Relaxed structures: Fm-3m TiN(100) on P21/c Ba3As14(001)

10 cells of TiN(100) on 1 of Ba3As14(001), with [01-3] along [100]; the film is strained by +2.8% and +2.2% in the plane and −0.8% along its normal. The learned potential PET-MAD placed the film on the substrate, for up to three pairs of terminations. DFT then relaxed up to 6 Å on each side of the interface, with the rest of the substrate held and the rest of the film rigid, and the same atoms of each slab alone.

The interface (70 As, 15 Ba, 60 N and 60 Ti atoms), relaxed in r2SCAN+rVV10:
205
Lattice="6.8782 0 0 0 13.6813 0 0 0 53.76" pbc="T T F"
As 2.938 2.394 6.681
As 4.498 4.131 6.931
As 4.128 0.272 7.002
As 6.38 0.873 7.29
As 6.065 3.023 8.377
As 2.968 1.213 8.971
Ba 2.201 4.527 9.248
As 4.574 2.401 10.243
Ba 0.149 0.08 10.414
As 2.186 11.069 10.713
As 3.774 12.559 11.701
As 0.848 3.049 11.831
As 6.142 4.858 11.856
Ba 4.745 9.083 12.034
As 2.92 6.112 12.22
As 0.65 6.886 12.301
As 0.808 10.695 12.678
As 2.565 3.901 13.283
As 2.634 0.049 13.619
As 0.395 12.864 13.722
As 4.06 11.727 14.095
Ba 5.495 2.136 14.205
As 6.44 5.762 14.212
As 2.517 9.876 14.17
As 1.138 4.287 15.23
Ba 3.391 6.841 15.489
As 5.644 9.394 15.749
As 4.265 3.805 16.809
As 0.342 7.919 16.767
Ba 1.287 11.545 16.774
As 2.722 1.954 16.884
As 6.387 0.817 17.257
As 4.148 13.632 17.36
As 4.247 9.832 17.708
As 5.991 2.991 18.305
As 6.089 6.791 18.652
As 3.85 7.658 18.755
As 0.637 8.795 19.128
As 3.017 1.078 19.245
Ba 2.072 4.705 19.238
As 5.972 10.646 19.203
As 4.593 2.554 20.263
Ba 6.846 0 20.523
As 2.221 11.128 20.782
As 0.842 3.035 21.842
Ba 4.742 8.977 21.808
As 3.797 12.603 21.8
As 6.177 4.887 21.917
As 2.964 6.024 22.29
As 0.725 6.89 22.394
As 0.824 10.69 22.741
As 2.567 3.85 23.338
As 2.666 0.049 23.686
As 0.427 12.864 23.789
As 2.549 9.876 24.237
As 4.092 11.727 24.162
Ba 5.527 2.136 24.272
As 6.472 5.762 24.279
As 1.17 4.287 25.297
Ba 3.423 6.841 25.557
As 5.676 9.394 25.816
As 0.374 7.919 26.834
Ba 1.319 11.545 26.841
As 4.297 3.805 26.876
As 2.754 1.954 26.951
As 6.419 0.817 27.324
As 4.114 0.119 27.779
As 4.259 9.787 27.764
As 6.096 3.036 28.286
As 6.185 6.821 28.768
As 3.903 7.575 28.793
Ba 2.19 4.424 29.102
As 0.679 8.888 29.172
As 6.002 10.726 29.161
As 3.375 1.071 29.969
As 5.004 2.819 30.464
Ba 0.061 0.032 30.63
As 2.379 11.253 30.719
Ba 4.775 9.121 31.612
As 3.937 12.891 31.658
As 0.978 10.611 32.648
As 0.766 12.716 33.867
As 3.113 13.185 33.943
As 2.54 9.417 34.096
As 4.334 11.055 34.122
Ti 3.383 0.221 36.735
N 1.297 0.914 36.674
N 4.058 2.266 36.661
N 6.805 3.62 36.654
N 2.676 4.99 36.654
N 5.436 6.359 36.655
N 1.292 7.695 36.698
N 4.089 9.049 36.731
Ti 1.947 9.789 36.694
N 6.807 10.44 36.662
Ti 4.785 11.13 36.711
N 2.655 11.837 36.738
Ti 0.619 12.51 36.666
N 5.434 13.218 36.679
Ti 6.124 1.56 36.789
Ti 1.98 2.941 36.796
Ti 4.743 4.299 36.798
Ti 0.621 5.678 36.806
Ti 3.367 7.055 36.797
Ti 6.122 8.397 36.806
N 3.368 0.201 38.746
N 6.118 1.563 38.749
N 0.615 12.516 38.744
Ti 1.307 0.848 38.773
Ti 4.046 2.251 38.785
N 1.987 2.93 38.754
Ti 6.808 3.627 38.791
N 4.742 4.302 38.757
Ti 2.681 4.987 38.793
N 0.617 5.679 38.763
Ti 5.424 6.35 38.794
N 3.372 7.049 38.759
Ti 1.321 7.74 38.794
N 6.12 8.415 38.761
Ti 4.04 9.142 38.782
N 1.99 9.783 38.756
Ti 6.834 10.493 38.78
N 4.743 11.149 38.763
Ti 2.671 11.827 38.761
Ti 5.418 13.168 38.773
Ti 3.366 0.196 40.845
Ti 6.114 1.571 40.848
Ti 1.995 2.941 40.849
Ti 4.743 4.312 40.847
Ti 3.361 7.045 40.849
N 1.302 0.888 40.881
N 4.054 2.253 40.883
N 6.806 3.619 40.885
N 2.68 4.992 40.886
Ti 0.617 5.669 40.852
N 5.43 6.363 40.887
N 1.305 7.731 40.889
Ti 6.129 8.406 40.857
N 4.056 9.097 40.885
Ti 1.988 9.792 40.856
N 6.806 10.465 40.886
Ti 4.751 11.149 40.854
N 2.679 11.833 40.884
Ti 0.607 12.52 40.856
N 5.43 13.203 40.883
N 3.369 0.206 42.947
N 6.12 1.574 42.947
N 1.993 2.942 42.947
N 4.745 4.31 42.947
N 0.618 5.678 42.947
N 3.369 7.046 42.947
N 6.12 8.414 42.947
N 1.993 9.783 42.947
N 4.745 11.151 42.947
N 0.618 12.519 42.947
Ti 1.302 0.888 42.972
Ti 4.053 2.256 42.972
Ti 6.805 3.624 42.972
Ti 2.678 4.992 42.972
Ti 5.429 6.361 42.972
Ti 1.302 7.729 42.972
Ti 4.053 9.097 42.972
Ti 6.805 10.465 42.972
Ti 2.678 11.833 42.972
Ti 5.429 13.201 42.972
Ti 3.367 0.205 45.038
Ti 6.119 1.573 45.038
Ti 1.992 2.942 45.038
Ti 4.743 4.31 45.038
Ti 0.616 5.678 45.038
Ti 3.367 7.046 45.038
Ti 6.119 8.414 45.038
Ti 1.992 9.782 45.038
Ti 4.743 11.15 45.038
Ti 0.616 12.518 45.038
N 1.305 0.89 45.058
N 4.057 2.258 45.058
N 6.808 3.627 45.058
N 2.681 4.995 45.058
N 5.432 6.363 45.058
N 1.305 7.731 45.058
N 4.057 9.099 45.058
N 6.808 10.467 45.058
N 2.681 11.835 45.058
N 5.432 13.203 45.058
Ti 1.305 0.89 47.015
Ti 4.056 2.258 47.015
Ti 6.808 3.626 47.015
Ti 2.681 4.994 47.015
Ti 5.432 6.363 47.015
Ti 1.305 7.731 47.015
Ti 4.056 9.099 47.015
Ti 6.808 10.467 47.015
Ti 2.681 11.835 47.015
Ti 5.432 13.203 47.015
N 3.37 0.204 47.172
N 6.121 1.572 47.172
N 1.994 2.941 47.172
N 4.745 4.309 47.172
N 0.619 5.677 47.172
N 3.37 7.045 47.172
N 6.121 8.413 47.172
N 1.994 9.781 47.172
N 4.745 11.149 47.172
N 0.619 12.517 47.172

The strained slab of Fm-3m TiN(100) alone (60 N and 60 Ti atoms), relaxed in r2SCAN+rVV10:
120
Lattice="6.8782 0 0 0 13.6813 0 0 0 24" pbc="T T F"
N 1.327 0.957 6.737
N 4.079 2.325 6.737
N 6.83 3.693 6.737
N 2.703 5.061 6.737
N 5.454 6.429 6.737
N 1.327 7.798 6.737
N 4.079 9.166 6.737
N 6.83 10.534 6.737
N 2.703 11.902 6.737
N 5.454 13.27 6.737
Ti 3.39 0.272 6.887
Ti 6.142 1.64 6.887
Ti 2.015 3.008 6.887
Ti 4.766 4.376 6.887
Ti 0.639 5.744 6.887
Ti 3.39 7.112 6.887
Ti 6.142 8.481 6.887
Ti 2.015 9.849 6.887
Ti 4.766 11.217 6.887
Ti 0.639 12.585 6.887
N 3.391 0.272 8.846
N 6.142 1.641 8.846
N 2.015 3.009 8.846
N 4.766 4.377 8.846
N 0.639 5.745 8.846
N 3.391 7.113 8.846
N 6.142 8.481 8.846
N 2.015 9.849 8.846
N 4.766 11.218 8.846
N 0.639 12.586 8.846
Ti 1.327 0.957 8.882
Ti 4.079 2.325 8.882
Ti 6.83 3.693 8.882
Ti 2.703 5.061 8.882
Ti 5.454 6.429 8.882
Ti 1.327 7.797 8.882
Ti 4.079 9.165 8.882
Ti 6.83 10.534 8.882
Ti 2.703 11.902 8.882
Ti 5.454 13.27 8.882
Ti 3.391 0.273 10.938
Ti 6.142 1.641 10.938
Ti 2.015 3.009 10.938
Ti 4.766 4.377 10.938
Ti 0.639 5.745 10.938
Ti 3.391 7.114 10.938
Ti 6.142 8.482 10.938
Ti 2.015 9.85 10.938
Ti 4.766 11.218 10.938
Ti 0.639 12.586 10.938
N 1.327 0.957 10.976
N 4.079 2.325 10.976
N 6.83 3.693 10.976
N 2.703 5.061 10.976
N 5.454 6.429 10.976
N 1.327 7.798 10.976
N 4.079 9.166 10.976
N 6.83 10.534 10.976
N 2.703 11.902 10.976
N 5.454 13.27 10.976
N 3.393 0.274 13.034
N 6.144 1.642 13.034
N 2.017 3.01 13.034
N 4.769 4.379 13.034
N 0.642 5.747 13.034
N 3.393 7.115 13.034
N 6.144 8.483 13.034
N 2.017 9.851 13.034
N 4.769 11.219 13.034
N 0.642 12.587 13.034
Ti 1.326 0.957 13.058
Ti 4.077 2.325 13.058
Ti 6.829 3.693 13.058
Ti 2.702 5.061 13.058
Ti 5.453 6.429 13.058
Ti 1.326 7.797 13.058
Ti 4.077 9.165 13.058
Ti 6.829 10.533 13.058
Ti 2.702 11.902 13.058
Ti 5.453 13.27 13.058
Ti 3.391 0.274 15.124
N 1.329 0.959 15.144
Ti 6.143 1.642 15.124
N 4.081 2.327 15.144
Ti 2.016 3.01 15.124
N 6.832 3.695 15.144
Ti 4.767 4.378 15.124
N 2.705 5.063 15.144
Ti 0.64 5.746 15.124
N 5.456 6.431 15.144
Ti 3.391 7.115 15.124
N 1.329 7.799 15.144
Ti 6.143 8.483 15.124
N 4.081 9.168 15.144
Ti 2.016 9.851 15.124
N 6.832 10.536 15.144
Ti 4.767 11.219 15.124
N 2.705 11.904 15.144
Ti 0.64 12.587 15.124
N 5.456 13.272 15.144
Ti 1.329 0.959 17.101
Ti 4.08 2.327 17.101
Ti 6.832 3.695 17.101
Ti 2.705 5.063 17.101
Ti 5.456 6.431 17.101
Ti 1.329 7.799 17.101
Ti 4.08 9.167 17.101
Ti 6.832 10.536 17.101
Ti 2.705 11.904 17.101
Ti 5.456 13.272 17.101
N 3.394 0.273 17.259
N 6.145 1.641 17.259
N 2.018 3.009 17.259
N 4.769 4.377 17.259
N 0.642 5.745 17.259
N 3.394 7.114 17.259
N 6.145 8.482 17.259
N 2.018 9.85 17.259
N 4.769 11.218 17.259
N 0.642 12.586 17.259
